Relaxed structures: P6/mmm BaAg5(11-21) on Pnna SnWO4(010)

1 cell of BaAg5(11-21) on 2 of SnWO4(010), with [1-213] along [101]; the film is strained by +3.1% and −1.3% in the plane and −0.8% along its normal. The learned potential PET-MAD placed the film on the substrate, for up to three pairs of terminations. DFT then relaxed up to 6 Å on each side of the interface, with the rest of the substrate held and the rest of the film rigid, and the same atoms of each slab alone.

The interface (25 Ag, 5 Ba, 64 O, 16 Sn and 16 W atoms), relaxed in r2SCAN+rVV10:
126
Lattice="4.9797 5.5638 0 -4.9797 5.5638 0 0 0 50.4" pbc="T T F"
Sn -1.216 3.904 7.659
Sn -1.216 9.468 7.659
O -0.604 2.086 8.508
O -0.604 7.65 8.508
O 0.465 4.723 8.556
O 0.465 10.286 8.556
O -2.232 3.66 9.597
O 2.748 3.66 9.597
O -2.661 6.312 9.64
O 2.319 6.312 9.64
W -1.28 1.724 10.173
W -3.746 4.558 10.215
W 1.234 4.558 10.215
W -1.28 7.288 10.173
O -0.165 0.427 10.75
O 0.26 3.183 10.782
O -0.165 5.991 10.75
O 0.26 8.746 10.782
O -2.001 2.248 11.843
O -2.001 7.812 11.843
O -2.992 5.019 11.906
O 1.988 5.019 11.906
Sn -1.387 4.173 13.074
Sn 3.593 4.173 13.074
Sn -3.593 6.955 13.074
Sn 1.387 6.955 13.074
O -2.982 3.335 14.29
O 1.998 3.335 14.29
O -1.998 6.117 14.29
O 2.982 6.117 14.29
O 0.001 2.081 15.433
O -0.001 4.863 15.433
O 0.001 7.645 15.433
O -0.001 10.427 15.433
W 1.245 3.675 15.991
W -1.245 6.457 15.991
W 3.735 6.457 15.991
W 1.245 9.239 15.991
O -2.489 4.863 16.548
O 2.491 4.863 16.548
O -2.491 7.645 16.548
O 2.489 7.645 16.548
O -0.492 0.553 17.691
O 0.492 3.335 17.691
O -0.492 6.117 17.691
O 0.492 8.899 17.691
Sn 1.103 1.391 18.907
Sn -1.103 4.173 18.907
Sn 1.103 6.955 18.907
Sn -1.103 9.737 18.907
O -0.492 2.229 20.124
O 0.492 5.011 20.124
O -0.492 7.793 20.124
O 0.492 10.575 20.124
O -2.488 3.483 21.266
O 2.491 3.482 21.266
O -2.491 6.264 21.266
O 2.489 6.264 21.266
W -1.245 1.888 21.824
W -3.735 4.67 21.824
W 1.245 4.67 21.824
W -1.245 7.452 21.824
O 0.001 0.701 22.381
O -0.001 3.483 22.381
O 0.001 6.264 22.381
O -0.001 9.046 22.381
O -2.982 5.011 23.524
O 1.998 5.011 23.524
O -1.998 7.793 23.524
O 2.982 7.793 23.524
Sn -1.387 4.173 24.741
Sn 3.593 4.173 24.741
Sn -3.593 6.955 24.741
Sn 1.387 6.955 24.741
O -2.022 6.096 25.93
O 3 6.088 25.946
O 1.989 3.368 25.979
O 1.985 8.891 25.966
O -0.216 2.359 27.069
O 0.194 5.165 27.081
O -0.256 7.929 27.087
O 0.138 10.641 27.24
W 3.813 6.518 27.608
W -1.346 6.609 27.63
W 1.239 3.826 27.664
W 1.325 9.291 27.66
O 2.22 7.452 28.133
O -2.329 4.775 28.175
O -2.734 7.576 28.185
O 2.629 4.807 28.345
O 0.434 3.583 29.293
O -0.597 6.364 29.31
O -0.634 0.959 29.397
O 0.682 8.87 29.401
Sn 1.232 6.878 29.961
Ba -0.97 10.017 30.846
Sn -0.335 2.662 30.958
Ag -2.015 4.812 32.142
Ag 1.06 4.835 32.308
Ag -3.071 7.47 32.301
Ag 2.187 7.63 32.347
Ag -0.485 6.886 33.284
Ag 2.956 3.387 34.435
Ag 1.033 8.971 34.416
Ba -0.492 3.134 34.538
Ag -2.877 6.009 34.628
Ag 2.023 6.048 34.629
Ag 4.519 5.234 35.836
Ag 1.192 1.637 36.983
Ag -2.951 4.417 36.985
Ag 2.033 4.418 36.982
Ba -0.457 7.198 36.982
Ag 2.873 7.2 36.983
Ag -0.458 3.592 38.206
Ag 2.042 2.844 39.388
Ag -2.047 5.579 39.405
Ag 1.133 5.579 39.404
Ba 4.522 5.628 39.379
Ag 2.023 8.406 39.388
Ag -0.459 7.556 40.654
Ag -2.978 6.833 41.743
Ag 2.061 6.831 41.742
Ag 2.935 4.028 41.791
Ag 1.126 9.591 41.79
Ba -0.461 4.015 42.037
Ag -0.457 0.553 42.681

The strained slab of P6/mmm BaAg5(11-21) alone (25 Ag and 5 Ba atoms), relaxed in r2SCAN+rVV10:
30
Lattice="4.9797 5.5638 0 -4.9797 5.5638 0 0 0 24" pbc="T T F"
Ba -0.485 10.57 6.573
Ag -2.109 4.786 6.827
Ag 1.14 4.785 6.827
Ag -2.964 7.656 6.913
Ag 1.994 7.657 6.913
Ag -0.485 6.775 8.018
Ba -0.485 3.251 9.204
Ag 2.968 3.315 9.186
Ag -2.97 6.047 9.223
Ag 2.001 6.047 9.223
Ag 1.042 8.879 9.187
Ag 4.495 5.314 10.396
Ag 1.164 1.655 11.639
Ag -2.978 4.436 11.641
Ag 2.005 4.437 11.638
Ba -0.485 7.217 11.638
Ag 2.846 7.219 11.639
Ag -0.486 3.611 12.862
Ag 2.014 2.862 14.044
Ba 4.495 5.647 14.035
Ag 1.996 8.425 14.044
Ag -2.074 5.597 14.061
Ag 1.106 5.598 14.06
Ag -0.486 7.575 15.309
Ag 2.908 4.046 16.447
Ag 2.033 6.85 16.398
Ag -3.006 6.851 16.398
Ag 1.098 9.61 16.445
Ba -0.488 4.034 16.693
Ag -0.485 0.572 17.337

The interface (25 Ag, 5 Ba, 64 O, 16 Sn and 16 W atoms), relaxed in r2SCAN+rVV10:
126
Lattice="4.9797 5.5638 0 -4.9797 5.5638 0 0 0 48" pbc="T T F"
Sn -1.216 3.904 6.678
Sn -1.216 9.468 6.678
O -0.604 2.086 7.527
O -0.604 7.65 7.527
O 0.465 4.723 7.575
O 0.465 10.286 7.575
O -2.232 3.66 8.616
O 2.748 3.66 8.616
O -2.661 6.312 8.66
O 2.319 6.312 8.66
W -1.28 1.724 9.192
W -3.746 4.558 9.235
W 1.234 4.558 9.235
W -1.28 7.288 9.192
O -0.165 0.427 9.77
O 0.26 3.183 9.801
O -0.165 5.991 9.77
O 0.26 8.746 9.801
O -2.001 2.248 10.862
O -2.992 5.019 10.925
O 1.988 5.019 10.925
O -2.001 7.812 10.862
Sn -1.387 4.173 12.093
Sn 3.593 4.173 12.093
Sn -3.593 6.955 12.093
Sn 1.387 6.955 12.093
O -2.982 3.335 13.31
O 1.998 3.335 13.31
O -1.998 6.117 13.31
O 2.982 6.117 13.31
O 0.001 2.081 14.453
O -0.001 4.863 14.453
O 0.001 7.645 14.453
O -0.001 10.427 14.453
W 1.245 3.675 15.01
W -1.245 6.457 15.01
W 3.735 6.457 15.01
W 1.245 9.239 15.01
O -2.489 4.863 15.568
O 2.491 4.863 15.568
O -2.491 7.645 15.568
O 2.489 7.645 15.568
O -0.492 0.553 16.71
O 0.492 3.335 16.71
O -0.492 6.117 16.71
O 0.492 8.899 16.71
Sn 1.103 1.391 17.927
Sn -1.103 4.173 17.927
Sn 1.103 6.955 17.927
Sn -1.103 9.737 17.927
O -0.492 2.229 19.143
O 0.492 5.011 19.143
O -0.492 7.793 19.143
O 0.492 10.575 19.143
O -2.488 3.483 20.286
O 2.491 3.482 20.286
O -2.491 6.264 20.286
O 2.489 6.264 20.286
W -1.245 1.888 20.844
W -3.735 4.67 20.844
W 1.245 4.67 20.844
W -1.245 7.452 20.844
O 0.001 0.701 21.401
O -0.001 3.483 21.401
O 0.001 6.264 21.401
O -0.001 9.046 21.401
O -2.982 5.011 22.544
O 1.998 5.011 22.544
O -1.998 7.793 22.544
O 2.982 7.793 22.544
Sn -1.387 4.173 23.76
Sn 3.593 4.173 23.76
Sn -3.593 6.955 23.76
Sn 1.387 6.955 23.76
O -1.962 6.145 24.924
O -2.952 3.349 25.018
O 2.019 3.315 24.986
O 2.977 6.135 24.962
O -0.162 2.298 26.162
O 0.147 5.049 26.173
O -0.15 7.861 26.237
O 0.121 10.647 26.203
W -1.268 6.346 26.628
W 3.79 6.435 26.647
W 1.312 3.71 26.673
W 1.172 9.176 26.672
O -2.378 4.86 27.248
O 2.609 4.839 27.262
O -2.659 7.541 27.27
O 2.336 7.527 27.322
O 0.629 3.404 28.438
O -0.553 6.285 28.446
O -0.535 0.824 28.45
O 0.759 9.012 28.511
Sn 1.3 1.535 29.088
Sn 1.192 7.039 29.124
Ba -1.489 4.125 29.602
Ag 3.921 4.752 30.252
Ag 2.095 3.01 31.5
Ag 1.545 5.765 31.514
Ag -3.73 5.823 31.592
Ag 0.711 8.597 31.611
Ag -1.06 6.582 32.612
Ag 0.44 4.377 33.626
Ag -2.59 4.387 33.654
Ba 3.89 4.562 33.832
Ag 1.485 1.727 33.94
Ag 1.414 7.244 33.921
Ag -1.06 2.544 35.101
Ag 1.43 3.349 36.268
Ag -4.387 6.13 36.266
Ba -1.056 6.133 36.265
Ag 2.275 6.13 36.266
Ag 1.434 8.912 36.265
Ag -1.056 9.757 37.497
Ba -1.057 2.144 38.661
Ag -3.545 4.929 38.698
Ag 1.434 4.929 38.7
Ag -2.629 7.748 38.672
Ag 0.517 7.746 38.669
Ag -1.058 5.747 39.921
Ag -3.592 6.586 41.007
Ag 1.477 6.586 41.007
Ag -2.575 3.69 41.081
Ag 0.458 3.687 41.08
Ba -1.058 9.417 41.252

The strained slab of P6/mmm BaAg5(11-21) alone (25 Ag and 5 Ba atoms), relaxed in r2SCAN+rVV10:
30
Lattice="4.9797 5.5638 0 -4.9797 5.5638 0 0 0 24" pbc="T T F"
Ag 4.005 5.033 6.645
Ba -0.977 2.979 7.209
Ag 2.369 2.976 7.53
Ag 0.658 8.538 7.527
Ag -3.506 5.792 7.615
Ag 1.558 5.793 7.613
Ag -0.974 6.547 8.692
Ag -2.532 4.509 9.903
Ag 0.585 4.507 9.901
Ba 4.006 4.557 9.892
Ag 1.531 1.792 9.957
Ag 1.503 7.356 9.954
Ag -0.973 2.523 11.136
Ag 1.514 3.373 12.355
Ag -4.303 6.154 12.353
Ba -0.972 6.156 12.352
Ag 2.358 6.154 12.353
Ag 1.518 8.936 12.352
Ag -0.972 9.78 13.584
Ba -0.973 2.167 14.748
Ag -3.461 4.952 14.785
Ag 1.518 4.953 14.787
Ag -2.545 7.771 14.759
Ag 0.601 7.77 14.757
Ag -0.973 5.771 16.008
Ag -3.508 6.61 17.094
Ag 1.561 6.609 17.094
Ag -2.491 3.713 17.168
Ag 0.542 3.711 17.168
Ba -0.974 9.441 17.339
